Relaxed structures from a DFT study of the aqueous half-reaction [VF3(H2O)3] + e⁻ ⇌ [VF3(H2O)3]⁻

They can include metastable forms and fragments. Learned potentials proposed many of the starting structures.

A dissolved species (3 F, 6 H, 3 O and 1 V atoms, charge -1, quartet), relaxed in B3LYP-D4 in a continuum of water:
13
pbc="F F F"
V -0.355 0.451 -0.123
F -0.371 1.821 1.428
F -2.367 0.234 -0.387
F -0.075 1.826 -1.608
O 1.81 0.645 0.493
O 0.039 -1.112 -1.668
O -0.516 -1.216 1.36
H 1.536 1.352 1.113
H 2.412 1.073 -0.136
H -0.582 -1.857 -1.689
H 0.018 -0.744 -2.566
H -0.105 -1.052 2.224
H -1.444 -1.419 1.56

A dissolved species (3 F, 4 H, 2 O and 1 V atoms, charge -1, quartet), relaxed in B3LYP-D4 in a continuum of water:
10
pbc="F F F"
V 0.714 -0.173 0.279
F 2.565 0.068 -0.43
F 1.342 -0.987 1.998
F -0.234 -1.611 -0.743
O -0.017 1.155 -1.373
O -1.315 0.075 1.2
H -0.53 0.62 -2.002
H 0.686 1.559 -1.905
H -1.865 -0.63 0.818
H -1.347 -0.076 2.158

A dissolved species (3 F, 6 H, 3 O and 1 V atoms, charge -1, quartet), relaxed in B3LYP-D4 in a continuum of water:
13
pbc="F F F"
V 0.335 -0.188 0.077
F 1.983 -1.427 0.232
F 0.01 -0.647 -1.903
F 0.441 0.4 2.047
O 2.06 1.145 -0.444
O -1.168 -1.709 0.649
O -1.255 1.348 -0.166
H 2.655 0.373 -0.351
H 2.129 1.407 -1.376
H -1.656 -1.532 1.468
H -1.85 -1.892 -0.017
H -1.918 1.162 -0.85
H -1.765 1.56 0.633

A dissolved species (3 F, 6 H, 3 O and 1 V atoms, charge -1, quartet), relaxed in B3LYP-D4 in a continuum of water:
13
pbc="F F F"
V -0.217 -0.662 -0.586
F -1.984 -1.694 -0.417
F -0.395 -0.283 -2.595
F 0.965 -2.323 -0.807
O -1.41 1.195 -0.151
O 0.106 -0.877 1.63
O 1.623 0.633 -0.631
H -2.212 1.038 0.373
H -0.945 1.91 0.31
H 0.941 -1.306 1.874
H 0.086 -0.057 2.15
H 1.615 1.305 -1.332
H 1.828 1.121 0.182

A dissolved species (3 F, 6 H, 3 O and 1 V atoms, charge -1, quartet), relaxed in B3LYP-D4 in a continuum of water:
13
pbc="F F F"
V -0.054 0.012 0.474
F -1.172 1.696 0.832
F 0.285 -0.365 2.454
F 1.013 -1.614 -0.275
O -0.283 0.121 -1.778
O -1.893 -1.231 0.478
O 1.774 1.264 0.345
H 2.407 1.012 -0.346
H 0.171 0.849 -2.23
H -2.467 -1.127 1.254
H -1.725 -2.185 0.419
H 0.329 -0.643 -1.832
H 1.615 2.211 0.206

A dissolved species (3 F, 4 H, 2 O and 1 V atoms, charge -1, quartet), relaxed in B3LYP-D4 in a continuum of water:
10
pbc="F F F"
V -0.034 -0.119 0.082
F 0.416 1.503 -1.021
F 0.556 0.547 1.915
F -0.763 -1.289 -1.423
O 1.924 -1.098 -0.154
O -2.091 0.501 0.557
H 2.69 -0.635 0.222
H 2.186 -1.332 -1.059
H -2.192 1.314 1.08
H -2.691 0.607 -0.198

A dissolved species (3 F, 6 H, 3 O and 1 V atoms, charge -1, quartet), relaxed in B3LYP-D4 in a continuum of water:
13
pbc="F F F"
V -0.052 -0.044 0.461
F -1.251 1.554 0.934
F 0.272 -0.568 2.41
F 1.102 -1.552 -0.403
O -0.238 0.239 -1.78
O -1.824 -1.375 0.325
O 1.708 1.308 0.476
H 2.317 1.221 -0.275
H 0.199 1.016 -2.163
H -2.502 -1.233 1.005
H -1.616 -2.322 0.374
H 0.406 -0.495 -1.869
H 1.479 2.25 0.506

A dissolved species (3 F, 6 H, 3 O and 1 V atoms, charge -1, quartet), relaxed in B3LYP-D4 in a continuum of water:
13
pbc="F F F"
V 0.539 -0.053 0.635
F 1.356 1.629 1.472
F 0.018 -0.94 2.41
F 2.319 -1.051 0.423
O -1.41 1.072 0.639
O 0.958 0.798 -1.405
O -0.529 -1.77 -0.348
H -1.874 1.124 -0.211
H -1.265 1.996 0.899
H 0.302 0.611 -2.095
H 1.788 0.428 -1.746
H -1.214 -1.543 -0.996
H -0.988 -2.3 0.323

A dissolved species with 12 outer waters (3 F, 30 H, 15 O and 1 V atoms, charge -1, quartet), relaxed in B3LYP-D4 in a continuum of water:
49
pbc="F F F"
V 0.152 -0.235 0.232
F -0.245 1.065 1.818
F -1.878 -0.756 0.079
F -0.042 1.332 -1.169
O 2.278 0.3 0.36
O 0.545 -1.773 -1.237
O 0.538 -1.888 1.665
H 2.325 1.281 0.294
H 2.771 -0.008 -0.442
H 1.354 -2.3 -1.083
H 0.38 -1.692 -2.208
H 0.602 -1.522 2.574
H -0.285 -2.443 1.685
O 0.05 -0.384 3.926
H -0.064 0.29 3.197
H 0.562 0.045 4.626
O -2.59 -0.625 -2.514
H -2.638 0.351 -2.579
H -2.342 -0.765 -1.568
O 3.47 -0.377 -2.014
H 2.808 0.105 -2.568
H 4.308 0.087 -2.16
O 1.393 0.886 -3.314
H 0.85 1.129 -2.518
H 1.526 1.707 -3.81
O -0.238 -1.315 -3.804
H -1.111 -1.044 -3.425
H 0.289 -0.488 -3.842
O -2.291 -1.805 4.183
H -3.029 -1.182 4.26
H -1.48 -1.241 4.175
O 2.555 -3.126 0.173
H 1.952 -2.728 0.84
H 3.359 -2.586 0.213
O 0.509 3.531 2.151
H 0.204 2.585 2.076
H 1.076 3.553 2.936
O 1.861 3.011 -0.228
H 1.469 3.332 0.616
H 1.118 2.531 -0.658
O -1.988 -2.903 1.633
H -2.2 -2.548 2.528
H -2.101 -2.129 1.029
O -2.349 2.158 -2.077
H -1.439 1.932 -1.752
H -2.251 2.942 -2.636
O -3.523 1.344 0.395
H -2.941 0.55 0.366
H -3.275 1.816 -0.424

A dissolved species with 12 outer waters (3 F, 30 H, 15 O and 1 V atoms, charge -1, quartet), relaxed in B3LYP-D4 in a continuum of water:
49
pbc="F F F"
V 0.094 -0.047 -0.071
F -0.404 1.725 0.977
F -1.879 -0.359 -0.676
F 0.464 0.992 -1.876
O 2.14 0.134 0.66
O 0.74 -1.864 -1.112
O -0.319 -1.18 1.764
H 2.265 0.947 1.2
H 2.891 0.111 0.015
H 0.335 -2.712 -0.817
H 0.569 -1.783 -2.077
H 0.369 -1.869 1.931
H -1.141 -1.698 1.614
O -4.946 -1.649 1.609
H -5.727 -1.899 1.092
H -4.67 -0.763 1.253
O -2.365 1.705 2.707
H -1.584 1.706 2.095
H -2.185 0.994 3.341
O -3.934 0.688 0.635
H -3.182 0.338 0.093
H -3.483 1.081 1.417
O -2.493 -2.529 0.645
H -3.395 -2.396 1.015
H -2.345 -1.751 0.044
O -0.242 3.441 -1.064
H -0.035 2.637 -1.593
H -0.39 3.025 -0.184
O 0.22 -0.921 -3.66
H 0.307 -0.103 -3.108
H 0.977 -0.904 -4.264
O 4.195 0.191 -1.126
H 3.772 0.874 -1.713
H 4.25 -0.611 -1.669
O 1.39 -3.337 1.984
H 2.24 -3.142 1.56
H 0.849 -3.764 1.281
O 2.329 4.409 -1.155
H 2.704 4.417 -0.261
H 1.386 4.126 -1.036
O 2.815 2.02 -2.557
H 1.937 1.62 -2.346
H 2.79 2.882 -2.082
O 1.834 2.443 2.163
H 0.942 2.301 1.758
H 2.177 3.248 1.746
O -0.399 -4.112 0.018
H -1.272 -3.714 0.258
H -0.588 -4.948 -0.433
